Relaxed structures from a DFT study of Ta at the Σ5 (001) twist grain boundary in fcc Rh

They can include metastable forms and reference structures, such as a clean host or a free molecule. Learned potentials proposed many of the starting structures, and made any amorphous part.

A periodic cell (Rh149Ta), relaxed in r2SCAN with the first 20 atoms held:
150
Lattice="6.0093 6.0093 0 -6.0093 6.0093 0 -1.7949 2.9904 29.013" pbc="T T T"
Rh 1.199 3.612 0.053
Rh 1.199 9.621 0.053
Rh -1.803 6.61 1.849
Rh 4.206 6.611 1.849
Rh 0.623 1.818 2.097
Rh -0.586 4.186 2.097
Rh -4.228 5.393 2.096
Rh 1.781 5.392 2.096
Rh 0.623 7.827 2.097
Rh -3.02 9.035 2.098
Rh 2.989 9.035 2.098
Rh -0.586 10.195 2.097
Rh -1.814 4.178 28.816
Rh -4.18 5.386 28.814
Rh -3.021 7.82 28.818
Rh 2.988 7.82 28.818
Rh -5.389 9.029 28.817
Rh 0.62 9.029 28.817
Rh -1.814 10.187 28.816
Rh -4.18 11.394 28.814
Rh -1.203 2.393 3.913
Rh -2.4 4.821 3.916
Rh 3.612 4.824 3.915
Rh -0.009 6.013 3.915
Rh -3.591 7.209 3.91
Rh 2.417 7.207 3.915
Rh -1.202 8.398 3.913
Rh -0.01 12.025 3.916
Rh 1.208 3.61 3.954
Rh 1.206 9.616 3.953
Rh 0.605 1.8 5.824
Rh -0.603 4.211 5.824
Rh -4.2 5.42 5.826
Rh 1.812 5.419 5.835
Rh -1.797 6.612 5.824
Rh 4.212 6.613 5.831
Rh 0.606 7.808 5.83
Rh -2.989 9.015 5.824
Rh 3.018 9.015 5.829
Rh -0.603 10.222 5.823
Rh -1.19 2.406 7.728
Rh 1.196 3.592 7.716
Rh -2.392 4.827 7.711
Rh 0.011 6.015 7.729
Rh -3.592 7.222 7.727
Rh 2.417 7.221 7.731
Rh -1.203 8.428 7.709
Rh 1.206 9.62 7.733
Rh -2.403 10.818 7.73
Rh 0.026 12.013 7.714
Rh -0.588 4.22 9.629
Rh -4.2 5.414 9.627
Rh 1.82 5.421 9.631
Rh -1.793 6.603 9.62
Rh 4.209 6.616 9.628
Rh -5.387 7.823 9.628
Rh 0.625 7.814 9.625
Rh -2.993 9.024 9.631
Rh 3.002 9.015 9.635
Rh -0.591 10.231 9.631
Rh -1.194 2.414 11.505
Rh 1.244 3.649 11.546
Rh -2.424 4.804 11.541
Rh 0.034 6.019 11.547
Rh -3.594 7.207 11.539
Rh -1.168 8.39 11.506
Rh 1.218 9.623 11.547
Rh 0.012 12.047 11.546
Ta 2.428 7.192 11.614
Rh -2.392 10.836 11.553
Rh -0.597 4.205 13.357
Rh -1.78 6.62 13.369
Rh 4.283 6.637 13.401
Rh -5.391 7.864 13.364
Rh 0.58 7.851 13.382
Rh -2.957 8.992 13.367
Rh 3.058 9.043 13.377
Rh -0.606 10.2 13.364
Rh -4.214 5.418 13.614
Rh 1.816 5.398 13.601
Rh -1.218 2.397 15.423
Rh -1.241 8.403 15.45
Rh -0.004 4.813 15.67
Rh -2.439 5.968 15.659
Rh -4.804 7.179 15.661
Rh 1.201 7.175 15.668
Rh -3.645 9.609 15.665
Rh 2.343 9.607 15.675
Rh -0.009 10.827 15.668
Rh -2.442 11.982 15.67
Rh -1.821 4.178 17.48
Rh -4.227 5.394 17.519
Rh 1.78 5.39 17.522
Rh -0.624 6.606 17.481
Rh -3.012 7.799 17.485
Rh 2.999 7.8 17.482
Rh -5.439 8.995 17.484
Rh 0.567 8.992 17.487
Rh -1.819 10.189 17.485
Rh -0.621 12.621 17.481
Rh -1.216 2.389 19.397
Rh -0.026 4.791 19.396
Rh -2.413 5.999 19.395
Rh -4.823 7.205 19.397
Rh 1.186 7.203 19.397
Rh -1.215 8.399 19.398
Rh -3.618 9.593 19.397
Rh 2.392 9.594 19.394
Rh -0.024 10.803 19.395
Rh -2.41 12.007 19.394
Rh -1.819 4.194 21.292
Rh -4.218 5.397 21.294
Rh 1.792 5.397 21.294
Rh -0.606 6.598 21.296
Rh -3.015 7.794 21.293
Rh 2.994 7.794 21.291
Rh -5.421 9.006 21.292
Rh 0.59 9.007 21.291
Rh -1.819 10.204 21.292
Rh -0.607 12.607 21.298
Rh -0.002 4.796 23.192
Rh -2.41 5.993 23.193
Rh -4.816 7.206 23.193
Rh 1.194 7.207 23.193
Rh -7.225 8.401 23.189
Rh -1.216 8.401 23.189
Rh -3.613 9.603 23.19
Rh 2.396 9.604 23.19
Rh -0.002 10.805 23.193
Rh -2.411 12.002 23.193
Rh -1.797 4.198 25.089
Rh -4.213 5.406 25.089
Rh -0.605 6.6 25.087
Rh -3.007 7.794 25.088
Rh 3.003 7.795 25.088
Rh -5.42 9.001 25.089
Rh 0.589 9.002 25.09
Rh -1.798 10.207 25.089
Rh -4.212 11.416 25.089
Rh -0.606 12.61 25.086
Rh -0.003 4.812 27
Rh -2.391 6.005 26.999
Rh -4.821 7.198 27.001
Rh 1.189 7.198 27.001
Rh -7.207 8.391 27.002
Rh -1.198 8.391 27.002
Rh -3.605 9.606 26.962
Rh 2.405 9.606 26.962
Rh -0.003 10.822 27.001
Rh -2.391 12.014 27

A periodic cell (Rh149Ta), relaxed in r2SCAN with the first 20 atoms held:
150
Lattice="6.0093 6.0093 0 -6.0093 6.0093 0 -1.7949 2.9904 29.013" pbc="T T T"
Rh 1.199 3.612 0.053
Rh 1.199 9.621 0.053
Rh -1.803 6.61 1.849
Rh 4.206 6.611 1.849
Rh 0.623 1.818 2.097
Rh -0.586 4.186 2.097
Rh -4.228 5.393 2.096
Rh 1.781 5.392 2.096
Rh 0.623 7.827 2.097
Rh -3.02 9.035 2.098
Rh 2.989 9.035 2.098
Rh -0.586 10.195 2.097
Rh -1.814 4.178 28.816
Rh -4.18 5.386 28.814
Rh -3.021 7.82 28.818
Rh 2.988 7.82 28.818
Rh -5.389 9.029 28.817
Rh 0.62 9.029 28.817
Rh -1.814 10.187 28.816
Rh -4.18 11.394 28.814
Rh -1.206 2.391 3.91
Rh -2.4 4.822 3.913
Rh 3.609 4.822 3.913
Rh -0.013 6.012 3.913
Rh -3.594 7.206 3.913
Rh 2.414 7.207 3.913
Rh -1.206 8.401 3.912
Rh -0.013 12.021 3.913
Rh 1.203 3.605 3.951
Rh 1.203 9.616 3.951
Rh 0.599 1.794 5.822
Rh -0.608 4.209 5.822
Rh -4.204 5.416 5.826
Rh 1.805 5.416 5.826
Rh -1.802 6.61 5.824
Rh 4.205 6.61 5.823
Rh 0.6 7.806 5.824
Rh -2.998 9.011 5.823
Rh 3.012 9.013 5.822
Rh -0.609 10.218 5.824
Rh -1.196 2.404 7.714
Rh 1.195 3.604 7.726
Rh -2.409 4.802 7.722
Rh 0 6.009 7.722
Rh -3.6 7.217 7.723
Rh 2.41 7.219 7.724
Rh -1.196 8.413 7.719
Rh 1.196 9.616 7.725
Rh -2.411 10.813 7.721
Rh -0.003 12.02 7.723
Rh -0.6 4.215 9.622
Rh -4.208 5.41 9.621
Rh 1.802 5.41 9.621
Rh -1.807 6.601 9.616
Rh 4.204 6.604 9.617
Rh -5.402 7.811 9.622
Rh 0.61 7.81 9.621
Rh -3.015 9.018 9.622
Rh 2.997 9.018 9.622
Rh -0.599 10.227 9.621
Rh -1.204 2.404 11.5
Rh 1.19 3.623 11.525
Rh -2.419 4.798 11.523
Rh 0.014 6.008 11.535
Rh -3.61 7.197 11.535
Rh 2.415 7.194 11.522
Rh -1.204 8.413 11.483
Rh 1.205 9.63 11.538
Rh -2.416 10.822 11.535
Rh 0.016 12.033 11.523
Rh -1.781 6.643 13.347
Rh 0.569 7.837 13.346
Rh -2.973 8.992 13.344
Rh -0.625 10.185 13.348
Rh -0.62 4.193 13.357
Rh 4.223 6.627 13.357
Rh -5.424 7.833 13.358
Rh 3.02 8.996 13.356
Rh -4.207 5.408 13.609
Rh 1.802 5.408 13.609
Rh -1.198 2.396 15.414
Ta -1.198 8.407 15.441
Rh -4.757 7.219 15.648
Rh -0.014 4.846 15.653
Rh -2.418 5.985 15.657
Rh 1.222 7.185 15.655
Rh -3.62 9.626 15.656
Rh 2.361 9.592 15.651
Rh 0.024 10.825 15.659
Rh -2.381 11.965 15.651
Rh -1.804 4.185 17.478
Rh -4.202 5.401 17.515
Rh 1.807 5.401 17.514
Rh -0.602 6.626 17.479
Rh -2.978 7.81 17.48
Rh 3.021 7.799 17.477
Rh -5.416 9.011 17.477
Rh 0.584 9 17.482
Rh -1.793 10.184 17.479
Rh -0.592 12.625 17.477
Rh -1.196 2.396 19.396
Rh 0.006 4.78 19.405
Rh -2.39 6.003 19.393
Rh -4.824 7.201 19.407
Rh 1.204 7.212 19.394
Rh -1.197 8.405 19.401
Rh -3.599 9.598 19.392
Rh 2.429 9.609 19.406
Rh -0.006 10.809 19.393
Rh -2.401 12.032 19.405
Rh -1.801 4.199 21.295
Rh -4.202 5.401 21.295
Rh 1.807 5.402 21.294
Rh -0.589 6.603 21.293
Rh -3 7.797 21.288
Rh 3.009 7.801 21.295
Rh -5.405 9.009 21.295
Rh 0.604 9.013 21.288
Rh -1.805 10.209 21.288
Rh -0.593 12.612 21.3
Rh 0.008 4.8 23.192
Rh -2.399 5.997 23.193
Rh -4.803 7.212 23.192
Rh 1.205 7.209 23.192
Rh -7.213 8.405 23.194
Rh -1.204 8.405 23.186
Rh -3.601 9.607 23.189
Rh 2.407 9.605 23.189
Rh 0.01 10.809 23.193
Rh -2.397 12.005 23.192
Rh -1.791 4.2 25.091
Rh -4.204 5.409 25.091
Rh -0.598 6.603 25.086
Rh -2.999 7.798 25.086
Rh 3.011 7.796 25.088
Rh -5.413 9.006 25.09
Rh 0.597 9.003 25.088
Rh -1.789 10.21 25.088
Rh -4.205 11.418 25.091
Rh -0.597 12.612 25.088
Rh 0 4.814 27.002
Rh -2.387 6.007 27
Rh -4.816 7.2 27
Rh 1.192 7.199 27.001
Rh -7.203 8.392 27.003
Rh -1.194 8.392 27
Rh -3.601 9.608 26.963
Rh 2.408 9.606 26.963
Rh 0.001 10.823 27.001
Rh -2.386 12.015 27

A periodic cell (Rh149Ta), relaxed in r2SCAN with the first 20 atoms held:
150
Lattice="6.0093 6.0093 0 -6.0093 6.0093 0 -1.7949 2.9904 29.013" pbc="T T T"
Rh 1.199 3.612 0.053
Rh 1.199 9.621 0.053
Rh -1.803 6.61 1.849
Rh 4.206 6.611 1.849
Rh 0.623 1.818 2.097
Rh -0.586 4.186 2.097
Rh -4.228 5.393 2.096
Rh 1.781 5.392 2.096
Rh 0.623 7.827 2.097
Rh -3.02 9.035 2.098
Rh 2.989 9.035 2.098
Rh -0.586 10.195 2.097
Rh -1.814 4.178 28.816
Rh -4.18 5.386 28.814
Rh -3.021 7.82 28.818
Rh 2.988 7.82 28.818
Rh -5.389 9.029 28.817
Rh 0.62 9.029 28.817
Rh -1.814 10.187 28.816
Rh -4.18 11.394 28.814
Rh -1.205 2.391 3.907
Rh -2.398 4.823 3.915
Rh 3.608 4.822 3.913
Rh -0.012 6.013 3.913
Rh -3.595 7.206 3.913
Rh 2.413 7.21 3.915
Rh -1.207 8.4 3.91
Rh -0.017 12.021 3.915
Rh 1.204 3.603 3.954
Rh 1.202 9.616 3.951
Rh 0.6 1.796 5.823
Rh -0.608 4.21 5.822
Rh -4.204 5.416 5.826
Rh 1.805 5.417 5.827
Rh -1.803 6.611 5.828
Rh 4.206 6.609 5.823
Rh 0.598 7.805 5.827
Rh -2.997 9.012 5.827
Rh 3.012 9.013 5.822
Rh -0.609 10.217 5.827
Rh -1.196 2.404 7.723
Rh 1.178 3.617 7.712
Rh -2.42 4.786 7.709
Rh -0.002 6.013 7.727
Rh -3.596 7.22 7.727
Rh 2.427 7.209 7.71
Rh -1.196 8.414 7.722
Rh 1.193 9.614 7.729
Rh -2.408 10.809 7.726
Rh 0.01 12.036 7.71
Rh -0.591 4.218 9.621
Rh -4.207 5.411 9.623
Rh 1.802 5.411 9.623
Rh -1.8 6.612 9.629
Rh 4.196 6.602 9.616
Rh -5.398 7.803 9.622
Rh 0.599 7.818 9.634
Rh -3.004 9.011 9.635
Rh 2.994 9.026 9.622
Rh -0.606 10.216 9.635
Rh -1.204 2.404 11.487
Rh 1.219 3.585 11.534
Rh -2.38 4.827 11.532
Rh 2.386 7.233 11.532
Rh -0.023 12.004 11.532
Rh 0.027 6.021 11.553
Rh -3.597 7.183 11.553
Ta -1.202 8.414 11.56
Rh 1.193 9.645 11.555
Rh -2.43 10.812 11.552
Rh -0.594 4.172 13.354
Rh -1.775 6.578 13.381
Rh 4.198 6.649 13.355
Rh -5.445 7.809 13.354
Rh 0.635 7.845 13.382
Rh -3.038 8.986 13.378
Rh 3.042 9.021 13.352
Rh -0.631 10.253 13.381
Rh -4.206 5.409 13.611
Rh 1.803 5.409 13.612
Rh -1.199 2.395 15.421
Rh -1.199 8.404 15.405
Rh -4.775 7.19 15.65
Rh 0.015 4.826 15.656
Rh -2.423 5.99 15.692
Rh 1.217 7.177 15.688
Rh -3.614 9.631 15.691
Rh 2.378 9.617 15.653
Rh 0.028 10.817 15.694
Rh -2.409 11.981 15.654
Rh -1.799 4.179 17.477
Rh -4.202 5.4 17.523
Rh 1.807 5.4 17.523
Rh -0.605 6.614 17.489
Rh -2.989 7.812 17.489
Rh 3.026 7.804 17.477
Rh -5.421 9.004 17.477
Rh 0.594 8.996 17.491
Rh -1.792 10.194 17.489
Rh -0.597 12.629 17.477
Rh -1.196 2.395 19.396
Rh -0.006 4.796 19.395
Rh -2.393 6.001 19.396
Rh -4.806 7.211 19.397
Rh 1.206 7.208 19.398
Rh -1.196 8.404 19.402
Rh -3.602 9.6 19.396
Rh 2.411 9.597 19.395
Rh -0.004 10.809 19.396
Rh -2.39 12.013 19.395
Rh -1.804 4.198 21.292
Rh -4.202 5.401 21.296
Rh 1.807 5.401 21.296
Rh -0.59 6.602 21.297
Rh -3 7.797 21.292
Rh 3.01 7.798 21.292
Rh -5.406 9.011 21.292
Rh 0.604 9.012 21.292
Rh -1.805 10.208 21.293
Rh -0.591 12.612 21.297
Rh 0.01 4.799 23.193
Rh -2.398 5.996 23.193
Rh -4.804 7.209 23.193
Rh 1.205 7.21 23.193
Rh -7.213 8.405 23.189
Rh -1.204 8.405 23.189
Rh -3.602 9.605 23.19
Rh 2.408 9.606 23.19
Rh 0.009 10.808 23.193
Rh -2.399 12.005 23.194
Rh -1.79 4.2 25.089
Rh -4.205 5.408 25.089
Rh -0.598 6.603 25.087
Rh -2.999 7.797 25.087
Rh 3.01 7.798 25.088
Rh -5.412 9.003 25.089
Rh 0.597 9.004 25.09
Rh -1.79 10.209 25.089
Rh -4.205 11.418 25.089
Rh -0.598 12.612 25.087
Rh 0.001 4.813 27.001
Rh -2.387 6.006 27
Rh -4.817 7.199 27
Rh 1.192 7.199 27
Rh -7.204 8.392 27.002
Rh -1.194 8.392 27.002
Rh -3.601 9.607 26.962
Rh 2.408 9.607 26.963
Rh 0.001 10.823 27.001
Rh -2.387 12.016 26.999

A periodic cell (Rh149Ta), relaxed in r2SCAN with the first 20 atoms held:
150
Lattice="6.0093 6.0093 0 -6.0093 6.0093 0 -1.7949 2.9904 29.013" pbc="T T T"
Rh 1.199 3.612 0.053
Rh 1.199 9.621 0.053
Rh -1.803 6.61 1.849
Rh 4.206 6.611 1.849
Rh 0.623 1.818 2.097
Rh -0.586 4.186 2.097
Rh -4.228 5.393 2.096
Rh 1.781 5.392 2.096
Rh 0.623 7.827 2.097
Rh -3.02 9.035 2.098
Rh 2.989 9.035 2.098
Rh -0.586 10.195 2.097
Rh -1.814 4.178 28.816
Rh -4.18 5.386 28.814
Rh -3.021 7.82 28.818
Rh 2.988 7.82 28.818
Rh -5.389 9.029 28.817
Rh 0.62 9.029 28.817
Rh -1.814 10.187 28.816
Rh -4.18 11.394 28.814
Rh -1.203 2.39 3.911
Rh -2.397 4.821 3.914
Rh 3.612 4.821 3.914
Rh -0.009 6.011 3.914
Rh -3.591 7.205 3.913
Rh 2.417 7.206 3.914
Rh -1.203 8.4 3.912
Rh -0.009 12.021 3.914
Rh 1.206 3.605 3.952
Rh 1.206 9.615 3.952
Rh 0.606 1.794 5.823
Rh -0.602 4.207 5.823
Rh -4.198 5.414 5.828
Rh 1.812 5.414 5.828
Rh -1.796 6.607 5.824
Rh 4.213 6.608 5.824
Rh 0.606 7.803 5.823
Rh -2.991 9.01 5.823
Rh 3.018 9.01 5.823
Rh -0.603 10.217 5.823
Rh -1.187 2.402 7.719
Rh 1.206 3.603 7.724
Rh -2.401 4.8 7.721
Rh 0.009 6.006 7.722
Rh -3.591 7.214 7.723
Rh 2.418 7.215 7.723
Rh -1.186 8.411 7.72
Rh 1.205 9.614 7.725
Rh -2.401 10.81 7.722
Rh 0.008 12.017 7.722
Rh -0.588 4.212 9.622
Rh -4.196 5.406 9.621
Rh 1.815 5.406 9.621
Rh -1.793 6.6 9.615
Rh 4.216 6.601 9.618
Rh -5.389 7.808 9.621
Rh 0.622 7.806 9.621
Rh -3.001 9.013 9.623
Rh 3.011 9.014 9.622
Rh -0.588 10.219 9.622
Rh -1.186 2.401 11.495
Rh 1.219 3.618 11.535
Rh -2.397 4.807 11.53
Rh 0.028 6.005 11.533
Rh -3.594 7.195 11.529
Rh 2.418 7.194 11.534
Rh -1.184 8.405 11.493
Rh 1.222 9.621 11.536
Rh -2.399 10.817 11.532
Rh 0.031 12.011 11.529
Rh 4.259 6.613 13.341
Rh -2.968 8.989 13.343
Rh -0.603 10.192 13.346
Rh -0.608 4.188 13.353
Rh -1.771 6.616 13.35
Rh -5.404 7.836 13.352
Rh 0.603 7.831 13.351
Rh 3.038 8.986 13.355
Rh -4.173 5.408 13.565
Rh 1.816 5.411 13.591
Rh -1.198 2.401 15.4
Rh -1.219 8.39 15.415
Rh -2.453 5.972 15.647
Rh -4.805 7.181 15.649
Rh -3.69 9.63 15.614
Rh 2.373 9.61 15.648
Rh 0.017 10.841 15.637
Rh -2.46 12.035 15.638
Rh -0.023 4.844 15.657
Rh 1.193 7.194 15.657
Ta -1.833 10.184 17.399
Rh -1.82 4.19 17.476
Rh -4.245 5.372 17.509
Rh 1.789 5.406 17.51
Rh -0.648 6.642 17.471
Rh -3.019 7.82 17.461
Rh 3.025 7.795 17.474
Rh -5.424 9.027 17.47
Rh 0.563 9.009 17.468
Rh -0.619 12.613 17.469
Rh -1.212 2.396 19.392
Rh -0.027 4.808 19.389
Rh -2.418 6.007 19.386
Rh -4.822 7.214 19.388
Rh 1.185 7.211 19.389
Rh -1.222 8.413 19.387
Rh -3.612 9.608 19.384
Rh 2.389 9.594 19.391
Rh -0.028 10.807 19.392
Rh -2.405 12.008 19.381
Rh -1.819 4.202 21.287
Rh -4.201 5.413 21.305
Rh 1.796 5.401 21.285
Rh -0.597 6.587 21.305
Rh -3.014 7.802 21.285
Rh 2.984 7.82 21.302
Rh -5.438 9.003 21.299
Rh 0.586 9.014 21.285
Rh -1.818 10.21 21.283
Rh -0.609 12.613 21.29
Rh -0.002 4.802 23.192
Rh -2.413 5.997 23.192
Rh -4.816 7.212 23.193
Rh 1.194 7.211 23.191
Rh -7.223 8.407 23.189
Rh -1.216 8.406 23.182
Rh -3.613 9.608 23.183
Rh 2.396 9.607 23.19
Rh -0.003 10.811 23.186
Rh -2.411 12.007 23.186
Rh -1.798 4.202 25.091
Rh -4.214 5.407 25.087
Rh -0.608 6.605 25.084
Rh -3.007 7.799 25.086
Rh 3.005 7.797 25.085
Rh -5.419 9.008 25.087
Rh 0.588 9.004 25.088
Rh -1.798 10.21 25.087
Rh -4.213 11.42 25.087
Rh -0.606 12.613 25.085
Rh -0.005 4.816 27.001
Rh -2.393 6.006 26.998
Rh -4.822 7.2 27.003
Rh 1.189 7.2 27.003
Rh -7.206 8.393 27.001
Rh -1.2 8.393 26.999
Rh -3.606 9.609 26.961
Rh 2.405 9.606 26.962
Rh -0.003 10.822 26.999
Rh -2.39 12.016 26.998

A periodic cell (Rh149Ta), relaxed in r2SCAN with the first 20 atoms held:
150
Lattice="6.0093 6.0093 0 -6.0093 6.0093 0 -1.7949 2.9904 29.013" pbc="T T T"
Rh 1.199 3.612 0.053
Rh 1.199 9.621 0.053
Rh -1.803 6.61 1.849
Rh 4.206 6.611 1.849
Rh 0.623 1.818 2.097
Rh -0.586 4.186 2.097
Rh -4.228 5.393 2.096
Rh 1.781 5.392 2.096
Rh 0.623 7.827 2.097
Rh -3.02 9.035 2.098
Rh 2.989 9.035 2.098
Rh -0.586 10.195 2.097
Rh -1.814 4.178 28.816
Rh -4.18 5.386 28.814
Rh -3.021 7.82 28.818
Rh 2.988 7.82 28.818
Rh -5.389 9.029 28.817
Rh 0.62 9.029 28.817
Rh -1.814 10.187 28.816
Rh -4.18 11.394 28.814
Rh -1.208 2.386 3.913
Rh -2.399 4.818 3.91
Rh 3.61 4.819 3.914
Rh -0.01 6.007 3.915
Rh -3.591 7.204 3.915
Rh 2.416 7.202 3.914
Rh -1.205 8.398 3.912
Rh -0.012 12.018 3.915
Rh 1.204 3.604 3.953
Rh 1.203 9.615 3.953
Rh 0.603 1.789 5.822
Rh -0.607 4.2 5.823
Rh -4.201 5.411 5.827
Rh 1.807 5.409 5.835
Rh -1.8 6.603 5.824
Rh 4.209 6.602 5.83
Rh 0.601 7.798 5.824
Rh -2.995 9.006 5.829
Rh 3.013 9.005 5.821
Rh -0.606 10.211 5.829
Rh -1.182 2.411 7.707
Rh 1.2 3.598 7.732
Rh -2.407 4.793 7.725
Rh -0.016 6.009 7.713
Rh -3.607 7.191 7.714
Rh 2.414 7.205 7.728
Rh -1.195 8.407 7.728
Rh 1.219 9.596 7.713
Rh -2.407 10.803 7.729
Rh 0.002 12.006 7.729
Rh -0.595 4.194 9.63
Rh -4.205 5.401 9.626
Rh 1.813 5.39 9.63
Rh -1.795 6.588 9.621
Rh 4.205 6.587 9.618
Rh -5.397 7.8 9.63
Rh 0.612 7.797 9.628
Rh -3.002 9.01 9.633
Rh 2.994 9.003 9.624
Rh -0.604 10.217 9.633
Rh -1.229 2.367 11.505
Rh -2.408 4.795 11.538
Rh 0.039 5.968 11.542
Rh -3.581 7.197 11.544
Rh 2.408 7.174 11.546
Rh -1.195 8.401 11.503
Rh 1.195 9.638 11.542
Rh 0.003 12.005 11.544
Rh 1.218 3.596 11.554
Ta -2.424 10.792 11.612
Rh -0.627 4.16 13.368
Rh -1.757 6.591 13.361
Rh 4.24 6.63 13.381
Rh -5.429 7.819 13.363
Rh 0.594 7.809 13.355
Rh -2.979 8.935 13.399
Rh 3.011 8.989 13.366
Rh -0.575 10.164 13.377
Rh -4.199 5.415 13.613
Rh 1.788 5.394 13.599
Rh -1.201 2.435 15.447
Rh -1.197 8.422 15.422
Rh 0.007 4.838 15.667
Rh -2.421 5.999 15.662
Rh -4.783 7.212 15.66
Rh 1.221 7.208 15.662
Rh -3.632 9.648 15.668
Rh 2.375 9.645 15.658
Rh 0.004 10.867 15.676
Rh -2.426 12.013 15.67
Rh -1.804 4.207 17.483
Rh -4.208 5.422 17.518
Rh 1.797 5.424 17.52
Rh -0.605 6.636 17.48
Rh -2.991 7.827 17.48
Rh 3.013 7.83 17.48
Rh -5.421 9.022 17.485
Rh 0.586 9.024 17.481
Rh -1.804 10.213 17.481
Rh -0.609 12.649 17.483
Rh -1.202 2.412 19.396
Rh -0.011 4.815 19.396
Rh -2.396 6.02 19.393
Rh -4.81 7.227 19.396
Rh 1.198 7.229 19.396
Rh -1.202 8.422 19.396
Rh -3.605 9.615 19.393
Rh 2.406 9.618 19.394
Rh -0.009 10.824 19.392
Rh -2.398 12.03 19.393
Rh -1.809 4.213 21.291
Rh -4.206 5.415 21.293
Rh 1.803 5.415 21.292
Rh -0.596 6.616 21.295
Rh -3.005 7.812 21.292
Rh 3.005 7.812 21.29
Rh -5.41 9.025 21.291
Rh 0.6 9.025 21.29
Rh -1.808 10.222 21.29
Rh -0.595 12.625 21.295
Rh 0.006 4.81 23.192
Rh -2.402 6.007 23.192
Rh -4.807 7.22 23.192
Rh 1.202 7.22 23.192
Rh -7.217 8.415 23.188
Rh -1.207 8.416 23.188
Rh -3.605 9.618 23.189
Rh 2.405 9.617 23.189
Rh 0.007 10.819 23.192
Rh -2.401 12.016 23.192
Rh -1.792 4.208 25.089
Rh -4.207 5.416 25.089
Rh -0.6 6.61 25.086
Rh -3.001 7.805 25.086
Rh 3.009 7.805 25.087
Rh -5.414 9.012 25.089
Rh 0.595 9.011 25.088
Rh -1.791 10.217 25.088
Rh -4.207 11.425 25.088
Rh -0.6 12.62 25.086
Rh 0 4.818 27.001
Rh -2.388 6.01 26.999
Rh -4.817 7.203 27
Rh 1.192 7.203 27
Rh -7.204 8.396 27.001
Rh -1.195 8.396 27.001
Rh -3.602 9.611 26.962
Rh 2.407 9.611 26.962
Rh 0 10.827 27.001
Rh -2.388 12.019 26.999
